Relaxed structures: Fe3Al2B2

Films of Fe3Al2B2 with (100) faces were cut to different thicknesses. Each has the bulk's composition, and bare surfaces. Indices refer to the conventional cell of the ordered crystal (Cmmm). The in-plane lattice was held at the bulk's, and all atoms relaxed.

Fe3Al2B2 (Cmmm), spin-polarized, relaxed in r2SCAN:
{"group": "Cmmm", "cell": {"a": 2.889, "b": 16.423, "c": 2.866}, "sites": [["Al", "4j", 0, 0.4185, 0.5], ["B", "4j", 0, 0.2796, 0.5], ["Fe", "2a", 0, 0, 0], ["Fe", "4i", 0, 0.1826, 0]]}

The (100) surface of Fe3Al2B2 (Cmmm), 4.3 Å film, spin-polarized, relaxed in PBEsol:
21
Lattice="16.4186 0 0 0 2.8279 0 0 0 15.8891" pbc="T T F"
Fe 8.209 0 6.457
B 3.71 1.414 6.458
B 12.709 1.414 6.458
Fe 5.151 0 6.607
Fe 11.267 0 6.607
Al 1.435 1.414 6.577
Al 14.984 1.414 6.577
Fe 0 0 7.945
Fe 3.005 0 7.945
Fe 13.414 0 7.945
B 4.616 1.414 7.945
Al 6.816 1.414 7.945
Al 9.602 1.414 7.945
B 11.803 1.414 7.945
Fe 5.151 0 9.282
Fe 11.267 0 9.282
Al 1.435 1.414 9.312
Al 14.984 1.414 9.312
Fe 8.209 0 9.432
B 3.71 1.414 9.431
B 12.709 1.414 9.431

The (100) surface of Fe3Al2B2 (Cmmm), 4.3 Å film, spin-polarized, relaxed in r2SCAN (doubtful):
21
Lattice="16.4239 0 0 0 2.8656 0 0 0 15.8891" pbc="T T F"
Fe 8.212 0 6.298
B 3.744 1.433 6.445
B 12.68 1.433 6.445
Fe 5.259 0 6.556
Fe 11.165 0 6.556
Al 1.481 1.433 6.562
Al 14.943 1.433 6.562
Fe 0 0 7.945
Fe 3.088 0 7.945
Fe 13.335 0 7.945
B 4.643 1.433 7.945
Al 6.883 1.433 7.945
Al 9.541 1.433 7.945
B 11.781 1.433 7.945
Fe 5.259 0 9.333
Fe 11.165 0 9.333
Al 1.481 1.433 9.327
Al 14.943 1.433 9.327
B 3.744 1.433 9.445
B 12.68 1.433 9.445
Fe 8.212 0 9.591

The (100) surface of Fe3Al2B2 (Cmmm), 5.8 Å film, spin-polarized, relaxed in PBEsol (doubtful: the cells may differ in a second way, such as a distortion that only some of them made, so their differences needn't come from the stated change):
28
Lattice="16.4186 0 0 0 2.8279 0 0 0 17.3336" pbc="T T F"
Al 1.612 1.414 6.283
Al 14.807 1.414 6.283
B 4.157 1.414 6.457
B 12.262 1.414 6.457
Fe 8.209 0 6.712
Fe 5.53 0 6.87
Fe 10.889 0 6.87
Fe 0 0 7.347
Fe 3.154 0 7.693
Fe 13.264 0 7.693
B 4.748 1.414 8.078
B 11.67 1.414 8.078
Al 6.93 1.414 8.383
Al 9.489 1.414 8.383
Al 1.28 1.414 8.951
Al 15.139 1.414 8.951
B 3.461 1.414 9.255
B 12.958 1.414 9.255
Fe 5.055 0 9.641
Fe 11.364 0 9.641
Fe 8.209 0 9.987
Fe 2.679 0 10.463
Fe 13.739 0 10.463
Fe 0 0 10.621
B 4.053 1.414 10.876
B 12.366 1.414 10.876
Al 6.597 1.414 11.05
Al 9.821 1.414 11.05

The (100) surface of Fe3Al2B2 (Cmmm), 5.8 Å film, spin-polarized, relaxed in r2SCAN (doubtful):
28
Lattice="16.4239 0 0 0 2.8656 0 0 0 17.3336" pbc="T T F"
Al 1.553 1.433 6.398
B 3.822 1.433 6.431
B 12.602 1.433 6.431
Al 14.871 1.433 6.398
Fe 8.212 0 6.515
Fe 5.391 0 6.655
Fe 11.032 0 6.655
Fe 0 0 7.534
Fe 3.08 0 7.833
Fe 13.344 0 7.833
B 4.654 1.433 7.963
B 11.77 1.433 7.963
Al 6.901 1.433 8.216
Al 9.523 1.433 8.216
Al 1.311 1.433 9.117
Al 15.113 1.433 9.117
B 3.558 1.433 9.371
B 12.866 1.433 9.371
Fe 5.132 0 9.5
Fe 11.292 0 9.5
Fe 8.212 0 9.8
Fe 2.821 0 10.678
Fe 13.603 0 10.678
Fe 0 0 10.818
B 4.39 1.433 10.902
Al 6.659 1.433 10.936
Al 9.765 1.433 10.936
B 12.034 1.433 10.902

The (100) surface of Fe3Al2B2 (Cmmm), 7.2 Å film, spin-polarized, relaxed in PBEsol:
35
Lattice="16.4186 0 0 0 2.8279 0 0 0 18.7781" pbc="T T F"
Fe 8.209 0 6.361
B 3.737 1.414 6.457
B 12.681 1.414 6.457
Fe 5.201 0 6.646
Fe 11.218 0 6.646
Al 1.465 1.414 6.593
Al 14.954 1.414 6.593
Fe 0 0 7.842
B 4.629 1.414 7.938
Al 6.861 1.414 7.941
Al 9.557 1.414 7.941
B 11.789 1.414 7.938
Fe 3.023 0 7.989
Fe 13.395 0 7.989
Fe 5.204 0 9.389
Fe 8.209 0 9.389
Fe 11.215 0 9.389
Al 1.331 1.414 9.389
B 3.62 1.414 9.389
B 12.799 1.414 9.389
Al 15.088 1.414 9.389
Fe 3.023 0 10.79
Fe 13.395 0 10.79
B 4.629 1.414 10.84
Al 6.861 1.414 10.837
Al 9.557 1.414 10.837
B 11.789 1.414 10.84
Fe 0 0 10.936
Fe 5.201 0 12.132
Fe 11.218 0 12.132
Al 1.465 1.414 12.186
Al 14.954 1.414 12.186
B 3.737 1.414 12.321
B 12.681 1.414 12.321
Fe 8.209 0 12.417

The (100) surface of Fe3Al2B2 (Cmmm), 7.2 Å film, spin-polarized, relaxed in r2SCAN (doubtful):
35
Lattice="16.4239 0 0 0 2.8656 0 0 0 18.7781" pbc="T T F"
Fe 8.212 0 6.3
Fe 5.251 0 6.53
Fe 11.173 0 6.53
B 3.66 1.433 6.468
B 12.764 1.433 6.468
Al 1.443 1.433 6.62
Al 14.981 1.433 6.62
Fe 0 0 7.853
B 4.634 1.433 7.907
B 11.79 1.433 7.907
Fe 3.038 0 7.95
Fe 13.386 0 7.95
Al 6.862 1.433 7.987
Al 9.562 1.433 7.987
Fe 5.223 0 9.389
Fe 8.212 0 9.389
Fe 11.201 0 9.389
Al 1.339 1.433 9.389
B 3.666 1.433 9.389
B 12.758 1.433 9.389
Al 15.085 1.433 9.389
Fe 3.038 0 10.828
Fe 13.386 0 10.828
Al 6.862 1.433 10.791
Al 9.562 1.433 10.791
Fe 0 0 10.925
B 4.634 1.433 10.872
B 11.79 1.433 10.872
Fe 5.251 0 12.248
Fe 11.173 0 12.248
Al 1.443 1.433 12.159
Al 14.981 1.433 12.159
B 3.66 1.433 12.31
B 12.764 1.433 12.31
Fe 8.212 0 12.478
